Relaxed crystal structures

Ba2TiO3(O2) (P212121), relaxed in r2SCAN:
{"group": "P2_12_12_1", "cell": {"a": 7.829, "b": 5.909, "c": 10.984}, "sites": [["Ba", "4a", 0.6571, 0.2505, 0.173], ["Ba", "4a", 0.9879, 0.242, 0.4595], ["Ti", "4a", 0.2244, 0.2529, 0.1822], ["O", "4a", 0.2893, 0.2558, 0.3424], ["O", "4a", 0.3162, -0.006, 0.1237], ["O", "4a", 0.3415, 0.4851, 0.1211], ["O", "4a", -0.0025, 0.2538, 0.0932], ["O", "4a", -0.0115, 0.3846, 0.2097]]}

Na2Ba4(O2)5 (C2/m), relaxed in r2SCAN:
{"group": "C2/m", "cell": {"a": 7.895, "b": 3.769, "c": 17.335, "beta": 101.93}, "sites": [["Ba", "4i", 0.6635, 0, 0.0985], ["Ba", "4i", -0.0094, 0, 0.2951], ["Na", "4i", 0.3181, 0, 0.443], ["O", "4i", 0.9279, 0, 0.0214], ["O", "4i", 0.2548, 0, 0.2181], ["O", "4i", 0.3992, 0, 0.1755], ["O", "4i", 0.5964, 0, 0.4208], ["O", "4i", 0.7214, 0, 0.3667]]}

Na2Sr4(O2)5 (C2/m), relaxed in r2SCAN:
{"group": "C2/m", "cell": {"a": 7.638, "b": 3.549, "c": 16.654, "beta": 103.38}, "sites": [["Sr", "4i", 0.6586, 0, 0.0958], ["Sr", "4i", 0.9782, 0, 0.2872], ["Na", "4i", 0.3106, 0, 0.4388], ["O", "4i", 0.9272, 0, 0.0231], ["O", "4i", 0.2475, 0, 0.2157], ["O", "4i", 0.3891, 0, 0.1674], ["O", "4i", 0.5918, 0, 0.4169], ["O", "4i", 0.6993, 0, 0.352]]}

Na2Sr4(O2)5 (P-1), relaxed in r2SCAN:
{"group": "P-1", "cell": {"a": 4.209, "b": 3.657, "c": 16.659, "alpha": 98.87, "beta": 84.68, "gamma": 117.02}, "sites": [["Sr", "2i", 0.2216, 0.696, 0.0934], ["Sr", "2i", 0.6864, 0.9258, 0.2915], ["Na", "2i", 0.1826, 0.2991, 0.4395], ["O", "2i", 0.8397, -0.0436, 0.0269], ["O", "2i", 0.3301, 0.1873, 0.224], ["O", "2i", 0.5777, 0.4357, 0.1611], ["O", "2i", 0.7772, 0.5908, 0.4187], ["O", "2i", 0.0633, 0.6673, 0.3539]]}

SrO2 (C2/c), relaxed in r2SCAN:
{"group": "C2/c", "cell": {"a": 7.245, "b": 3.808, "c": 7.446, "beta": 118.96}, "sites": [["Sr", "4e", 0, 0.6628, 0.25], ["O", "8f", 0.2656, 0.1644, 0.4181]]}

Na2Sr4(O2)5 (P21/c), relaxed in r2SCAN:
{"group": "P2_1/c", "cell": {"a": 16.949, "b": 3.695, "c": 7.385, "beta": 100.5}, "sites": [["Na", "4e", 0.0594, 0.0268, 0.1876], ["Sr", "4e", 0.2114, 0.5547, 0.0145], ["Sr", "4e", 0.4036, 0.0654, 0.8378], ["O", "4e", 0.0807, 0.5617, 0.3978], ["O", "4e", 0.1482, 0.0384, 0.8008], ["O", "4e", 0.2775, 0.0625, 0.231], ["O", "4e", 0.3375, 0.57, 0.6211], ["O", "4e", 0.4697, 0.5689, 0.0536]]}

Li2Sr4(O2)5 (P21/c), relaxed in r2SCAN:
{"group": "P2_1/c", "cell": {"a": 16.402, "b": 3.666, "c": 7.189, "beta": 100.55}, "sites": [["Li", "4e", 0.0496, -0.015, 0.1757], ["Sr", "4e", 0.1969, 0.5582, 0.0065], ["Sr", "4e", 0.3986, 0.0693, 0.835], ["O", "4e", 0.0649, 0.6178, 0.3948], ["O", "4e", 0.1228, 0.0699, 0.7857], ["O", "4e", 0.2664, 0.0658, 0.2262], ["O", "4e", 0.3286, 0.5711, 0.6157], ["O", "4e", 0.4687, 0.5727, 0.0537]]}

Li2Ba4(O2)5 (P21/c), relaxed in r2SCAN:
{"group": "P2_1/c", "cell": {"a": 16.781, "b": 3.716, "c": 7.791, "beta": 102.15}, "sites": [["Li", "4e", 0.0459, 0.9249, 0.1687], ["Ba", "4e", 0.1914, 0.4857, 0.0018], ["Ba", "4e", 0.397, 0.0026, 0.8344], ["O", "4e", 0.0648, 0.5803, 0.4004], ["O", "4e", 0.1071, 0.038, 0.759], ["O", "4e", 0.2718, -0.0037, 0.2409], ["O", "4e", 0.3162, 0.5102, 0.596], ["O", "4e", 0.4784, 0.5005, 0.0735]]}

Na2Ca4(O2)5 (P21/c), relaxed in r2SCAN:
{"group": "P2_1/c", "cell": {"a": 16.563, "b": 3.599, "c": 6.768, "beta": 98.53}, "sites": [["Na", "4e", 0.0595, 0.1333, 0.1729], ["Ca", "4e", 0.2191, 0.5736, 0.0319], ["Ca", "4e", 0.4062, 0.0909, 0.8445], ["O", "4e", 0.0848, 0.6463, 0.392], ["O", "4e", 0.1593, 0.0401, 0.8333], ["O", "4e", 0.281, 0.0896, 0.2413], ["O", "4e", 0.3438, 0.5934, 0.6381], ["O", "4e", 0.4683, 0.5924, 0.0507]]}

Ga2SiO5 (Pnnm), relaxed in r2SCAN:
{"group": "Pnnm", "cell": {"a": 7.982, "b": 8.121, "c": 5.743}, "sites": [["Ga", "4e", 0, 0, 0.2425], ["Ga", "4g", 0.3678, 0.1398, 0.5], ["Si", "4g", 0.2469, 0.2538, 0], ["O", "4g", 0.4176, 0.3654, 0.5], ["O", "4g", 0.4229, 0.3603, 0], ["O", "4g", 0.1058, 0.3984, 0], ["O", "8h", 0.2303, 0.1382, 0.2322]]}

Na2Sr4(O2)5 (C2/c), relaxed in r2SCAN:
{"group": "C2/c", "cell": {"a": 35.92, "b": 3.664, "c": 7.445, "beta": 112.78}, "sites": [["Na", "8f", 0.03, 0.7529, 0.4686], ["Sr", "8f", 0.1051, 0.2972, 0.3672], ["Sr", "8f", 0.2016, 0.8117, 0.2883], ["O", "8f", 0.0405, 0.2833, 0.6908], ["O", "8f", 0.0736, 0.785, 0.1189], ["O", "8f", 0.1385, 0.8076, 0.618], ["O", "8f", 0.1683, 0.3188, 0.0363], ["O", "8f", 0.2349, 0.3161, 0.5391]]}

Na2Sr4(O2)5 (C2/m), relaxed in r2SCAN:
{"group": "C2/m", "cell": {"a": 19.131, "b": 3.524, "c": 7.522, "beta": 101.99}, "sites": [["Na", "4i", 0.1083, 0.5, 0.8679], ["Sr", "4i", 0.2634, 0.5, 0.7708], ["Sr", "4i", 0.4172, 0.5, 0.5799], ["O", "4i", 0.1857, 0, 0.906], ["O", "4i", 0.1684, 0, 0.705], ["O", "4i", 0.3759, 0, 0.7974], ["O", "4i", 0.3263, 0, 0.6128], ["O", "4i", 0.52, 0, 0.5971]]}
